Relaxed surfaces of BaCu2O2 (I41/amd)

Miller indices refer to the conventional cell with roughly a = 5.7 Å, c = 10.0 Å. A slab's termination, or an adsorbate's site, needn't be the most stable one. Unless it was free, the lattice is the bulk crystal's, which may come from another functional.

A (100) slab (8 Ba, 16 Cu and 16 O atoms), relaxed in r2SCAN with the first 20 atoms held:
40
Lattice="5.7296 0 0 0 10.0333 0 0 0 25.8267" pbc="T T F"
Cu 4.297 2.508 10.765
Cu 1.432 7.525 10.765
Cu 0 0 12.197
Cu 2.865 0 12.197
O 1.432 1.132 12.197
O 4.297 3.64 12.197
Ba 1.432 3.762 12.197
Ba 4.297 6.271 12.197
O 1.432 6.393 12.197
O 4.297 8.902 12.197
Cu 4.297 2.508 13.63
Cu 1.432 7.525 13.63
Ba 1.432 1.254 15.062
O 4.297 1.377 15.062
O 1.432 3.885 15.062
Cu 0 5.017 15.062
Cu 2.865 5.017 15.062
O 4.297 6.148 15.062
O 1.432 8.657 15.062
Ba 4.297 8.779 15.062
Cu 4.297 3.11 8.505
Cu 1.432 6.923 8.505
Cu 0 5.017 8.987
Cu 2.865 5.017 8.987
O 4.297 1.375 9.241
O 1.432 3.896 9.167
O 4.297 6.137 9.167
O 1.432 8.658 9.241
Ba 1.432 1.319 9.39
Ba 4.297 8.715 9.39
Cu 4.297 2.664 16.408
Cu 1.432 7.369 16.408
O 1.432 1.087 17.719
O 4.297 3.864 17.743
O 1.432 6.169 17.743
O 4.297 8.946 17.719
Cu 0 0 17.828
Cu 2.865 0 17.828
Ba 1.432 3.68 17.969
Ba 4.297 6.353 17.969

A (103) slab (16 Ba, 32 Cu and 32 O atoms), relaxed in r2SCAN:
80
Lattice="10.3555 0 0 3.1701 11.0119 0 0 0 27.3534" pbc="T T F"
O 10.172 10.502 8.735
Cu 6.926 2.433 8.786
O 8.608 4.952 8.752
Ba 1.067 1.179 8.951
Ba 2.563 6.733 8.985
O 1.969 3.794 9.113
O 3.536 9.349 9.135
Cu 3.705 3.427 9.396
Cu 8.193 0.579 9.492
Cu 9.011 3.381 9.5
O 5.463 3.14 9.617
Ba 6.423 5.784 9.57
Cu 9.773 6.025 9.601
Cu 5.24 8.916 9.562
Cu 10.609 8.982 9.601
Ba 7.887 10.939 9.593
O 6.962 8.478 9.83
O 9.357 1.755 10.271
O 10.833 7.321 10.333
Cu 1.291 4.069 10.787
Cu 2.833 9.607 10.799
O 2.271 0.827 11.137
O 3.825 6.337 11.125
Ba 6.587 2.592 11.932
Ba 8.245 8.044 11.928
O 9.003 10.84 11.938
O 7.44 5.294 11.954
Cu 3.237 2.064 12.08
Cu 3.998 4.777 12.07
Cu 4.793 7.575 12.077
Cu 5.581 10.272 12.088
Cu 9.197 4.795 12.151
Cu 10.754 10.336 12.154
O 10.924 4.303 12.464
O 12.479 9.852 12.479
Ba 10.238 1.52 12.682
Ba 11.822 7.033 12.69
O 4.202 3.259 13.093
O 5.75 8.754 13.111
Cu 6.891 5.464 13.688
Cu 8.431 10.993 13.665
O 9.571 7.703 14.243
O 7.95 2.186 14.26
Ba 1.914 3.925 14.672
Ba 3.5 9.424 14.664
O 1.227 1.143 14.889
O 2.842 6.605 14.875
Cu 2.955 0.65 15.203
Cu 4.567 6.121 15.2
Cu 8.154 0.668 15.284
Cu 8.915 3.382 15.273
Cu 9.74 6.185 15.265
Cu 10.528 8.883 15.276
O 4.711 0.151 15.399
Ba 5.564 2.853 15.422
O 6.318 5.617 15.415
Ba 7.076 8.413 15.426
O 9.881 4.619 16.217
O 11.496 10.12 16.229
Cu 0.505 1.376 16.567
Cu 2.133 6.85 16.554
O 4.489 9.136 17.021
O 2.795 3.69 17.082
O 8.36 7.979 17.523
O 6.688 2.305 17.736
Ba 7.434 5.518 17.761
Cu 4.712 7.476 17.753
Cu 10.081 7.542 17.792
Cu 5.548 10.432 17.753
Ba 8.898 10.674 17.783
Cu 3.14 2.064 17.854
Cu 3.958 4.867 17.861
Cu 8.447 2.018 17.957
O 10.182 1.651 18.24
O 11.785 7.108 18.218
Ba 11.084 4.266 18.402
Ba 12.759 9.724 18.368
O 3.543 0.494 18.602
Cu 5.225 3.012 18.568
O 5.15 5.955 18.619

A (001) slab (12 Ba, 24 Cu and 24 O atoms), relaxed in r2SCAN:
60
Lattice="8.1028 0 0 0 8.1028 0 0 0 30.8499" pbc="T T F"
Ba 5.064 5.064 7.81
O 3.337 3.335 8.232
O 6.791 6.793 8.232
Cu 4.135 2.168 9.338
Cu 2.169 4.134 9.336
Cu 7.96 5.994 9.336
Cu 5.993 7.961 9.338
O 5.064 1.013 10.398
Ba 7.277 2.85 10.384
O 1.013 5.064 10.393
O 5.064 5.064 10.355
Ba 2.852 7.279 10.384
O 1.013 1.013 10.79
Cu 4.086 4.084 11.556
Cu 6.042 6.044 11.556
Cu 2.064 2.062 11.844
Cu 8.064 8.067 11.844
O 3.146 3.142 12.827
O 6.982 6.987 12.827
O 7.098 3.031 12.928
O 3.031 7.098 12.928
Ba 5.064 1.013 12.977
Ba 1.013 5.064 12.969
Cu 2 0.025 14.04
Cu 0.026 2.001 14.04
Cu 6.063 4.067 14.035
Cu 4.066 6.062 14.035
O 1.013 1.013 15.219
O 5.064 5.064 15.196
Ba 3.051 3.039 15.425
Ba 7.078 7.09 15.425
O 1.013 5.064 15.631
O 5.064 1.013 15.654
Cu 4.066 0.015 16.815
Cu 6.063 2.01 16.815
Cu 0.026 4.076 16.81
Cu 2 6.052 16.81
Ba 1.013 1.013 17.881
O 7.098 3.046 17.922
Ba 5.064 5.064 17.873
O 3.031 7.082 17.922
O 3.146 2.936 18.023
O 6.982 7.193 18.023
Cu 2.064 4.015 19.006
Cu 8.064 6.113 19.006
Cu 6.042 0.033 19.294
Cu 4.086 1.993 19.294
O 1.013 5.064 20.06
O 1.013 1.013 20.457
O 5.064 1.013 20.495
Ba 7.277 3.227 20.465
O 5.064 5.064 20.452
Ba 2.852 6.901 20.465
Cu 7.96 0.083 21.514
Cu 2.169 1.943 21.514
Cu 4.135 3.91 21.512
Cu 5.993 6.219 21.512
O 3.337 2.742 22.618
O 6.791 7.387 22.618
Ba 5.064 1.013 23.04
